Relaxed structures from a DFT study of these cases:
- solid Ta(C9H20N3)(NMe2)4 (C9H20N3 has SMILES CCN=C([N-]C(C)(C)C)N(C)C); molecular crystal, 4 formula units per primitive cell
- gaseous Ta(C9H20N3)(NMe2)4 (C9H20N3 has SMILES CCN=C([N-]C(C)(C)C)N(C)C); 4 formula units per primitive cell

They can include metastable forms, forms that only their symmetry keeps from distorting, and reference structures, such as a clean host or a free molecule. Many lattices were held, and may come from another functional.

The crystal (TaC17H44N7), relaxed in rev-vdW-DF2 with the lattice free:
{"group": "P2_1/c", "cell": {"a": 11.163, "b": 14.41, "c": 16.813, "beta": 121.73}, "sites": [["C", "4e", 0.0231, 0.7163, 0.4995], ["C", "4e", 0.0542, 0.1617, 0.0923], ["C", "4e", 0.0567, 0.2038, 0.4052], ["C", "4e", 0.0854, 0.6954, 0.983], ["C", "4e", 0.1189, 0.5848, 0.1918], ["C", "4e", 0.1377, 0.7426, 0.2508], ["C", "4e", 0.1441, 0.6555, 0.5734], ["C", "4e", 0.162, 0.0461, 0.9173], ["C", "4e", 0.1813, 0.1258, 0.339], ["C", "4e", 0.217, 0.0229, 0.3624], ["C", "4e", 0.2423, 0.1364, 0.8363], ["C", "4e", 0.2777, 0.0863, 0.6096], ["C", "4e", 0.4031, 0.1361, 0.2212], ["C", "4e", 0.4392, 0.0362, 0.124], ["C", "4e", 0.4402, 0.6824, 0.5051], ["C", "4e", 0.4591, 0.6569, 0.9813], ["C", "4e", 0.4999, 0.6599, 0.7971], ["H", "4e", 0.0007, 0.6519, 0.9285], ["H", "4e", 0.021, 0.6398, 0.3877], ["H", "4e", 0.0514, 0.0532, 0.8577], ["H", "4e", 0.0693, 0.5434, 0.1272], ["H", "4e", 0.0824, 0.133, 0.2707], ["H", "4e", 0.0887, 0.5548, 0.2395], ["H", "4e", 0.0953, 0.7264, 0.296], ["H", "4e", 0.1029, 0.5932, 0.5892], ["H", "4e", 0.1051, 0.0993, 0.0854], ["H", "4e", 0.1123, 0.6846, 0.7284], ["H", "4e", 0.133, 0.1493, 0.7769], ["H", "4e", 0.1347, 0.5138, 0.8673], ["H", "4e", 0.1359, 0.205, 0.1487], ["H", "4e", 0.1453, 0.6546, 0.0477], ["H", "4e", 0.1576, 0.7144, 0.9595], ["H", "4e", 0.1597, 0.038, 0.9815], ["H", "4e", 0.1745, 0.0883, 0.5442], ["H", "4e", 0.2039, 0.5191, 0.4056], ["H", "4e", 0.2103, 0.6325, 0.5463], ["H", "4e", 0.2113, 0.6942, 0.6383], ["H", "4e", 0.229, 0.5114, 0.8082], ["H", "4e", 0.2343, 0.5779, 0.2261], ["H", "4e", 0.2534, 0.7354, 0.2936], ["H", "4e", 0.2608, 0.0817, 0.669], ["H", "4e", 0.2643, 0.1578, 0.3311], ["H", "4e", 0.28, 0.0728, 0.8189], ["H", "4e", 0.3082, 0.1949, 0.84], ["H", "4e", 0.3166, 0.0153, 0.4299], ["H", "4e", 0.3279, 0.6795, 0.4475], ["H", "4e", 0.3313, 0.0208, 0.6103], ["H", "4e", 0.3424, 0.0816, 0.2317], ["H", "4e", 0.3444, 0.655, 0.929], ["H", "4e", 0.3662, 0.2042, 0.229], ["H", "4e", 0.3785, 0.5204, 0.6315], ["H", "4e", 0.4331, 0.0273, 0.0571], ["H", "4e", 0.4358, 0.7213, 0.7889], ["H", "4e", 0.4406, 0.6987, 0.57], ["H", "4e", 0.4426, 0.5973, 0.7984], ["H", "4e", 0.4495, 0.5269, 0.3186], ["H", "4e", 0.4724, 0.6363, 0.0494], ["H", "4e", 0.4849, 0.6276, 0.2217], ["H", "4e", 0.4858, 0.613, 0.513], ["H", "4e", 0.4893, 0.1045, 0.5381], ["H", "4e", 0.4935, 0.1539, 0.7664], ["N", "4e", 0.082, 0.6822, 0.1692], ["N", "4e", 0.0823, 0.2401, 0.9759], ["N", "4e", 0.1755, 0.1755, 0.4119], ["N", "4e", 0.2467, 0.1255, 0.9237], ["N", "4e", 0.3611, 0.1669, 0.6183], ["N", "4e", 0.3875, 0.1273, 0.1299], ["N", "4e", 0.4832, 0.2485, 0.514], ["Ta", "4e", 0.3151, 0.2248, 0.0268]]}

A free molecule (17 C, 44 H, 7 N and 1 Ta atoms), relaxed in rev-vdW-DF2:
69
pbc="F F F"
H -1.526 -3.62 0.662
H -3.128 -3.037 1.215
H -2.031 -3.866 2.354
H -1.552 -0.262 3.168
H -2.099 -1.805 3.88
H -3.136 -0.947 2.699
H 2.083 -2.538 -1.879
H 0.508 -2.525 -2.714
H 0.567 -2.403 -0.934
H 2.709 -0.617 -3.366
H 1.677 0.844 -3.349
H 1.077 -0.677 -4.078
H -1.095 1.193 -4.27
H -1.23 -0.206 -3.162
H -2.521 1.036 -3.212
H -1.89 3.362 -2.513
H -0.358 3.599 -1.626
H -0.339 3.331 -3.394
H 4.079 1.56 -0.195
H 3.728 2.077 -1.864
H 3.337 0.408 -1.34
H 2.795 3.413 0.672
H 1.129 3.693 0.075
H 2.53 3.916 -1.016
H -0.162 3.423 2.188
H 0.982 2.053 2.021
H -0.624 1.8 2.76
H -2.12 3.527 0.843
H -2.634 1.888 1.32
H -2.428 2.283 -0.412
H -2.651 -1.665 -2.458
H -4.25 -1.85 -1.691
H -2.878 -2.861 -1.166
H 1.876 -3.06 0.737
H 2.407 -3.164 2.433
H 0.673 -3.285 2.045
H 3.088 -0.882 0.484
H 3.641 -1.027 2.176
H 2.812 0.459 1.624
H 1.058 0.158 3.531
H 2.087 -1.215 4.01
H 0.343 -1.464 3.774
H -3.136 0.193 -0.844
H -3.353 -0.969 0.468
N -1.406 -1.926 1.893
N 1.116 -0.645 -1.951
N -0.718 1.604 -2.226
N 2.021 1.899 -0.614
N -0.623 2.036 0.646
N -1.366 -0.7 -0.227
N 0.478 -0.689 1.002
C -2.065 -3.162 1.504
C -2.085 -1.198 2.957
C 1.066 -2.088 -1.857
C 1.668 -0.251 -3.241
C -1.423 0.87 -3.26
C -0.83 3.037 -2.443
C 3.351 1.457 -1.025
C 2.114 3.295 -0.197
C -0.077 2.34 1.958
C -2.012 2.451 0.59
C -3.164 -1.855 -1.505
C 1.612 -2.787 1.769
C 2.841 -0.637 1.527
C 1.22 -0.921 3.397
C -2.796 -0.788 -0.468
C 1.496 -1.258 1.919
C -0.784 -1.134 0.888
Ta 0.322 0.783 -0.693
